Relaxed surfaces of Hf3S (Cmcm)

Miller indices refer to the conventional cell with roughly a = 3.4 Å, b = 10.3 Å, c = 8.9 Å. A slab's termination, or an adsorbate's site, needn't be the most stable one. Unless it was free, the lattice is the bulk crystal's, which may come from another functional.

A (010) slab (12 Hf and 4 S atoms), relaxed in RPBE:
16
Lattice="3.3837 0 0 0 8.9542 0 0 0 24.7462" pbc="T T F"
S 0 6.716 7.583
Hf 1.692 4.905 8.342
Hf 1.692 8.526 8.342
Hf 0 2.239 9.2
Hf 0 6.716 10.424
Hf 1.692 0.443 11.163
Hf 1.692 4.034 11.163
S 0 2.239 12.168
S 1.692 6.716 12.578
Hf 0 4.92 13.583
Hf 0 8.511 13.583
Hf 1.692 2.239 14.322
Hf 1.692 6.716 15.547
Hf 0 0.428 16.404
Hf 0 4.049 16.404
S 1.692 2.239 17.163

A (010) slab with H added as an adsorbate (1 H, 24 Hf and 8 S atoms), relaxed in RPBE with the first 16 atoms held:
33
Lattice="6.7673 0 0 0 8.9542 0 0 0 24.7462" pbc="T T F"
S 0 6.716 6.333
S 3.384 6.716 6.333
Hf 1.692 4.905 7.092
Hf 5.075 4.905 7.092
Hf 1.692 8.526 7.092
Hf 5.075 8.526 7.092
Hf 0 2.239 7.95
Hf 3.384 2.239 7.95
Hf 0 6.716 9.174
Hf 3.384 6.716 9.174
Hf 1.692 0.443 9.913
Hf 5.075 0.443 9.913
Hf 1.692 4.034 9.913
Hf 5.075 4.034 9.913
S 0 2.239 10.918
S 3.384 2.239 10.918
S 1.692 6.72 11.331
S 5.075 6.736 11.328
Hf 3.395 4.926 12.326
Hf 6.756 4.926 12.326
Hf 0.012 8.518 12.344
Hf 3.372 8.518 12.344
Hf 5.075 2.238 13.052
Hf 1.692 2.252 13.081
Hf 1.692 6.701 14.31
Hf 5.075 6.736 14.285
Hf 3.392 4.078 15.139
Hf 6.759 4.078 15.139
Hf 0.019 0.449 15.17
Hf 3.364 0.449 15.17
H 1.692 8.245 15.713
S 5.075 2.224 15.875
S 1.692 2.285 15.925

A (010) slab with H added as an adsorbate (1 H, 24 Hf and 8 S atoms), relaxed in RPBE with the first 16 atoms held:
33
Lattice="6.7673 0 0 0 8.9542 0 0 0 24.7462" pbc="T T F"
S 0 6.716 6.333
S 3.384 6.716 6.333
Hf 1.692 4.905 7.092
Hf 5.075 4.905 7.092
Hf 1.692 8.526 7.092
Hf 5.075 8.526 7.092
Hf 0 2.239 7.95
Hf 3.384 2.239 7.95
Hf 0 6.716 9.174
Hf 3.384 6.716 9.174
Hf 1.692 0.443 9.913
Hf 5.075 0.443 9.913
Hf 1.692 4.034 9.913
Hf 5.075 4.034 9.913
S 0 2.239 10.918
S 3.384 2.239 10.918
S 1.692 6.716 11.351
S 5.075 6.716 11.351
Hf 0 4.904 12.341
Hf 3.384 4.907 12.324
Hf 0 8.527 12.341
Hf 3.384 8.524 12.324
Hf 1.684 2.239 13.07
Hf 5.083 2.239 13.07
Hf 1.657 6.716 14.337
Hf 5.111 6.716 14.337
Hf 3.384 0.424 15.124
Hf 3.384 4.053 15.124
Hf 0 0.37 15.19
Hf 0 4.107 15.19
H 0 6.716 15.614
S 1.679 2.239 15.88
S 5.088 2.239 15.88
